Relaxed structures from a DFT study of the reaction H(g) + CH3* → CH2* + H2(g) (abstraction by a radical) at a surface C atom at a step's edge on otherwise H-covered 4H-SiC(0001) with bilayer steps

They can include metastable forms and reference structures, such as a clean host or a free molecule. Learned potentials proposed many of the starting structures, and made any amorphous part.

A slab (C81H66Si80), relaxed in r2SCAN+rVV10 with the first 96 atoms held:
227
Lattice="12.2996 0 0 0 21.3035 0 0 0 22.5" pbc="T T F"
H 0 1.775 6
H 3.075 1.775 6
H 6.15 1.775 6
H 9.225 1.775 6
H 1.537 4.438 6
H 4.612 4.438 6
H 7.687 4.438 6
H 10.762 4.438 6
H 0 7.101 6
H 3.075 7.101 6
H 6.15 7.101 6
H 9.225 7.101 6
H 1.537 9.764 6
H 4.612 9.764 6
H 7.687 9.764 6
H 10.762 9.764 6
H 0 12.427 6
H 3.075 12.427 6
H 6.15 12.427 6
H 9.225 12.427 6
H 1.537 15.09 6
H 4.612 15.09 6
H 7.687 15.09 6
H 10.762 15.09 6
H 0 17.753 6
H 3.075 17.753 6
H 6.15 17.753 6
H 9.225 17.753 6
H 1.537 20.416 6
H 4.612 20.416 6
H 7.687 20.416 6
H 10.762 20.416 6
C 0 1.775 7.08
C 3.075 1.775 7.08
C 6.15 1.775 7.08
C 9.225 1.775 7.08
C 1.537 4.438 7.08
C 4.612 4.438 7.08
C 7.687 4.438 7.08
C 10.762 4.438 7.08
C 0 7.101 7.08
C 3.075 7.101 7.08
C 6.15 7.101 7.08
C 9.225 7.101 7.08
C 1.537 9.764 7.08
C 4.612 9.764 7.08
C 7.687 9.764 7.08
C 10.762 9.764 7.08
C 0 12.427 7.08
C 3.075 12.427 7.08
C 6.15 12.427 7.08
C 9.225 12.427 7.08
C 1.537 15.09 7.08
C 4.612 15.09 7.08
C 7.687 15.09 7.08
C 10.762 15.09 7.08
C 0 17.753 7.08
C 3.075 17.753 7.08
C 6.15 17.753 7.08
C 9.225 17.753 7.08
C 1.537 20.416 7.08
C 4.612 20.416 7.08
C 7.687 20.416 7.08
C 10.762 20.416 7.08
Si 0 0 7.707
Si 3.075 0 7.707
Si 6.15 0 7.707
Si 9.225 0 7.707
Si 1.537 2.663 7.707
Si 4.612 2.663 7.707
Si 7.687 2.663 7.707
Si 10.762 2.663 7.707
Si 0 5.326 7.707
Si 3.075 5.326 7.707
Si 6.15 5.326 7.707
Si 9.225 5.326 7.707
Si 1.537 7.989 7.707
Si 4.612 7.989 7.707
Si 7.687 7.989 7.707
Si 10.762 7.989 7.707
Si 0 10.652 7.707
Si 3.075 10.652 7.707
Si 6.15 10.652 7.707
Si 9.225 10.652 7.707
Si 1.537 13.315 7.707
Si 4.612 13.315 7.707
Si 7.687 13.315 7.707
Si 10.762 13.315 7.707
Si 0 15.978 7.707
Si 3.075 15.978 7.707
Si 6.15 15.978 7.707
Si 9.225 15.978 7.707
Si 1.537 18.641 7.707
Si 4.612 18.641 7.707
Si 7.687 18.641 7.707
Si 10.762 18.641 7.707
C 0 0.004 9.545
C 3.075 0.003 9.546
C 6.15 0.003 9.546
C 9.225 0.004 9.545
C 1.538 2.646 9.578
C 4.612 2.645 9.577
C 7.687 2.646 9.578
C 10.762 2.647 9.578
C 0 5.295 9.601
C 3.076 5.293 9.598
C 6.149 5.293 9.598
C 9.224 5.295 9.601
C 1.538 7.967 9.603
C 4.612 7.985 9.623
C 7.686 7.967 9.603
C 10.762 7.966 9.603
C 0.001 10.643 9.611
C 9.224 10.643 9.611
C 3.075 10.652 9.622
C 6.15 10.652 9.622
C 1.528 13.328 9.581
C 4.612 13.325 9.592
C 7.697 13.328 9.581
C 10.762 13.32 9.596
C 3.074 15.995 9.6
C 6.151 15.995 9.6
C 9.226 15.996 9.6
C 12.298 15.996 9.6
C 1.537 18.676 9.649
C 4.612 18.675 9.649
C 7.688 18.676 9.649
C 10.762 18.676 9.649
Si 0 1.753 10.172
Si 3.075 1.752 10.171
Si 6.15 1.752 10.171
Si 9.225 1.753 10.172
Si 1.538 4.397 10.228
Si 4.612 4.395 10.227
Si 7.687 4.397 10.228
Si 10.762 4.398 10.23
Si 0 7.064 10.234
Si 3.076 7.062 10.231
Si 6.149 7.062 10.231
Si 9.224 7.064 10.233
Si 1.54 9.743 10.249
Si 7.685 9.743 10.249
Si 10.762 9.743 10.245
Si 0.001 12.429 10.203
Si 3.062 12.446 10.191
Si 6.163 12.446 10.191
Si 9.224 12.429 10.203
Si 1.535 15.102 10.21
Si 4.613 15.103 10.214
Si 7.69 15.102 10.21
Si 10.762 15.101 10.214
Si -0.001 17.772 10.244
Si 3.074 17.771 10.244
Si 6.15 17.771 10.244
Si 9.225 17.772 10.244
Si 4.612 9.771 10.302
Si 1.537 20.494 10.256
Si 4.612 20.494 10.256
Si 7.688 20.494 10.256
Si 10.762 20.494 10.256
H 0.011 12.466 11.696
H 9.214 12.466 11.696
H 3.004 12.552 11.668
H 6.222 12.552 11.668
H 1.535 15.085 11.7
H 4.613 15.092 11.704
H 7.69 15.085 11.7
H 10.762 15.093 11.704
H 0 17.736 11.736
H 3.075 17.736 11.736
H 6.15 17.736 11.736
H 9.225 17.737 11.736
C -0.001 1.58 12.047
C 3.074 1.579 12.047
C 6.15 1.579 12.047
C 9.226 1.58 12.047
C 1.535 4.281 12.115
C 4.612 4.278 12.114
C 7.69 4.281 12.115
C 10.762 4.286 12.117
C 0 6.984 12.121
C 3.071 6.96 12.112
C 6.154 6.96 12.112
C 9.225 6.984 12.121
C 1.544 9.617 12.125
C 7.68 9.617 12.125
C 10.762 9.629 12.121
C 4.612 9.647 12.214
Si 1.537 0.512 12.346
Si 4.612 0.512 12.346
Si 7.688 0.512 12.346
Si 10.762 0.511 12.345
H 10.762 10.642 12.547
H 1.551 10.627 12.558
H 7.674 10.627 12.558
Si 3.074 3.353 12.717
Si 6.151 3.353 12.718
Si 9.226 3.354 12.718
Si 12.298 3.354 12.718
Si 1.533 6.068 12.731
Si 4.612 6.065 12.728
Si 7.692 6.068 12.731
Si 10.762 6.078 12.734
Si 3.071 8.717 12.752
Si 6.154 8.718 12.752
Si 0 8.76 12.752
Si 9.224 8.76 12.752
H 3.737 11.527 13.026
H 5.483 11.532 13.022
C 4.612 10.894 13.156
H 1.536 21.193 13.696
H 4.612 21.194 13.697
H 7.688 21.194 13.697
H 10.763 21.192 13.696
H 0 3.343 14.208
H 3.074 3.344 14.208
H 6.151 3.344 14.208
H 9.225 3.344 14.208
H 1.537 6.079 14.223
H 4.613 6.084 14.22
H 7.688 6.08 14.223
H 10.762 6.086 14.225
H 3.054 8.704 14.244
H 6.171 8.704 14.244
H 9.228 8.763 14.242
H 12.297 8.764 14.242
H 4.615 10.561 14.198

A slab (C81H65Si80, net moment 1 μB), relaxed in r2SCAN+rVV10 with the first 96 atoms held:
226
Lattice="12.2996 0 0 0 21.3035 0 0 0 22.5" pbc="T T F"
H 0 1.775 6
H 3.075 1.775 6
H 6.15 1.775 6
H 9.225 1.775 6
H 1.537 4.438 6
H 4.612 4.438 6
H 7.687 4.438 6
H 10.762 4.438 6
H 0 7.101 6
H 3.075 7.101 6
H 6.15 7.101 6
H 9.225 7.101 6
H 1.537 9.764 6
H 4.612 9.764 6
H 7.687 9.764 6
H 10.762 9.764 6
H 0 12.427 6
H 3.075 12.427 6
H 6.15 12.427 6
H 9.225 12.427 6
H 1.537 15.09 6
H 4.612 15.09 6
H 7.687 15.09 6
H 10.762 15.09 6
H 0 17.753 6
H 3.075 17.753 6
H 6.15 17.753 6
H 9.225 17.753 6
H 1.537 20.416 6
H 4.612 20.416 6
H 7.687 20.416 6
H 10.762 20.416 6
C 0 1.775 7.08
C 3.075 1.775 7.08
C 6.15 1.775 7.08
C 9.225 1.775 7.08
C 1.537 4.438 7.08
C 4.612 4.438 7.08
C 7.687 4.438 7.08
C 10.762 4.438 7.08
C 0 7.101 7.08
C 3.075 7.101 7.08
C 6.15 7.101 7.08
C 9.225 7.101 7.08
C 1.537 9.764 7.08
C 4.612 9.764 7.08
C 7.687 9.764 7.08
C 10.762 9.764 7.08
C 0 12.427 7.08
C 3.075 12.427 7.08
C 6.15 12.427 7.08
C 9.225 12.427 7.08
C 1.537 15.09 7.08
C 4.612 15.09 7.08
C 7.687 15.09 7.08
C 10.762 15.09 7.08
C 0 17.753 7.08
C 3.075 17.753 7.08
C 6.15 17.753 7.08
C 9.225 17.753 7.08
C 1.537 20.416 7.08
C 4.612 20.416 7.08
C 7.687 20.416 7.08
C 10.762 20.416 7.08
Si 0 0 7.707
Si 3.075 0 7.707
Si 6.15 0 7.707
Si 9.225 0 7.707
Si 1.537 2.663 7.707
Si 4.612 2.663 7.707
Si 7.687 2.663 7.707
Si 10.762 2.663 7.707
Si 0 5.326 7.707
Si 3.075 5.326 7.707
Si 6.15 5.326 7.707
Si 9.225 5.326 7.707
Si 1.537 7.989 7.707
Si 4.612 7.989 7.707
Si 7.687 7.989 7.707
Si 10.762 7.989 7.707
Si 0 10.652 7.707
Si 3.075 10.652 7.707
Si 6.15 10.652 7.707
Si 9.225 10.652 7.707
Si 1.537 13.315 7.707
Si 4.612 13.315 7.707
Si 7.687 13.315 7.707
Si 10.762 13.315 7.707
Si 0 15.978 7.707
Si 3.075 15.978 7.707
Si 6.15 15.978 7.707
Si 9.225 15.978 7.707
Si 1.537 18.641 7.707
Si 4.612 18.641 7.707
Si 7.687 18.641 7.707
Si 10.762 18.641 7.707
C 0 0.005 9.546
C 3.075 0.004 9.546
C 6.15 0.004 9.546
C 9.225 0.005 9.546
C 1.538 2.647 9.578
C 4.612 2.646 9.578
C 7.687 2.647 9.578
C 10.762 2.648 9.578
C 0 5.296 9.601
C 3.076 5.294 9.599
C 6.149 5.294 9.599
C 9.225 5.296 9.601
C 1.538 7.967 9.603
C 4.612 7.974 9.613
C 7.687 7.967 9.603
C 10.762 7.967 9.603
C 0.001 10.643 9.61
C 9.224 10.643 9.61
C 3.076 10.65 9.62
C 6.149 10.65 9.62
C 1.53 13.326 9.583
C 4.612 13.323 9.596
C 7.694 13.326 9.583
C 10.762 13.32 9.596
C -0.001 15.996 9.6
C 3.074 15.995 9.6
C 6.151 15.995 9.6
C 9.226 15.996 9.6
C 1.537 18.676 9.649
C 4.612 18.676 9.649
C 7.688 18.676 9.649
C 10.762 18.677 9.649
Si 0 1.754 10.172
Si 3.075 1.754 10.172
Si 6.15 1.754 10.172
Si 9.225 1.754 10.172
Si 1.537 4.398 10.229
Si 4.612 4.397 10.228
Si 7.687 4.398 10.229
Si 10.762 4.399 10.23
Si 0 7.065 10.234
Si 3.074 7.062 10.231
Si 6.15 7.062 10.231
Si 9.225 7.065 10.234
Si 1.539 9.743 10.248
Si 7.686 9.743 10.248
Si 10.762 9.744 10.245
Si 0.001 12.43 10.203
Si 3.065 12.443 10.203
Si 6.16 12.443 10.203
Si 9.223 12.43 10.203
Si 1.535 15.101 10.21
Si 4.612 15.102 10.215
Si 7.689 15.101 10.21
Si 10.762 15.101 10.214
Si 0 17.772 10.244
Si 3.075 17.771 10.244
Si 6.15 17.771 10.244
Si 9.225 17.772 10.244
Si 4.612 9.756 10.267
Si 1.537 20.495 10.256
Si 4.612 20.494 10.257
Si 7.688 20.495 10.256
Si 10.762 20.495 10.256
H 0.009 12.466 11.696
H 3.005 12.534 11.681
H 6.22 12.535 11.681
H 9.216 12.466 11.696
H 1.535 15.086 11.701
H 4.613 15.096 11.705
H 7.689 15.086 11.701
H 10.762 15.093 11.704
H 0 17.736 11.736
H 3.074 17.736 11.736
H 6.151 17.736 11.736
H 9.225 17.736 11.736
C 0 1.583 12.048
C 3.074 1.582 12.047
C 6.15 1.582 12.047
C 9.225 1.583 12.048
C 1.536 4.285 12.116
C 4.612 4.284 12.115
C 7.689 4.286 12.116
C 10.762 4.289 12.117
C 0 6.987 12.121
C 3.072 6.971 12.114
C 6.152 6.972 12.114
C 9.225 6.987 12.121
C 1.543 9.624 12.124
C 7.682 9.624 12.124
C 10.762 9.631 12.12
C 4.612 9.655 12.185
Si 1.537 0.515 12.346
Si 4.612 0.515 12.346
Si 7.688 0.514 12.346
Si 10.762 0.514 12.346
H 10.762 10.645 12.545
H 1.542 10.637 12.551
H 7.683 10.637 12.551
Si -0.001 3.357 12.719
Si 3.074 3.357 12.718
Si 6.15 3.357 12.718
Si 9.226 3.357 12.718
Si 1.534 6.074 12.732
Si 4.612 6.073 12.731
Si 7.691 6.074 12.732
Si 10.762 6.08 12.734
Si 3.07 8.733 12.756
Si 6.155 8.733 12.756
Si 0 8.763 12.752
Si 9.225 8.763 12.752
C 4.612 10.936 12.934
H 3.697 11.366 13.324
H 5.528 11.368 13.32
H 1.537 21.198 13.697
H 4.612 21.198 13.697
H 7.688 21.198 13.698
H 10.762 21.196 13.697
H 0 3.347 14.209
H 3.074 3.347 14.208
H 6.151 3.347 14.209
H 9.225 3.346 14.209
H 1.538 6.085 14.223
H 4.613 6.089 14.222
H 7.687 6.086 14.223
H 10.762 6.089 14.225
H 3.068 8.734 14.245
H 6.157 8.734 14.245
H 9.227 8.766 14.242
H 12.298 8.766 14.242
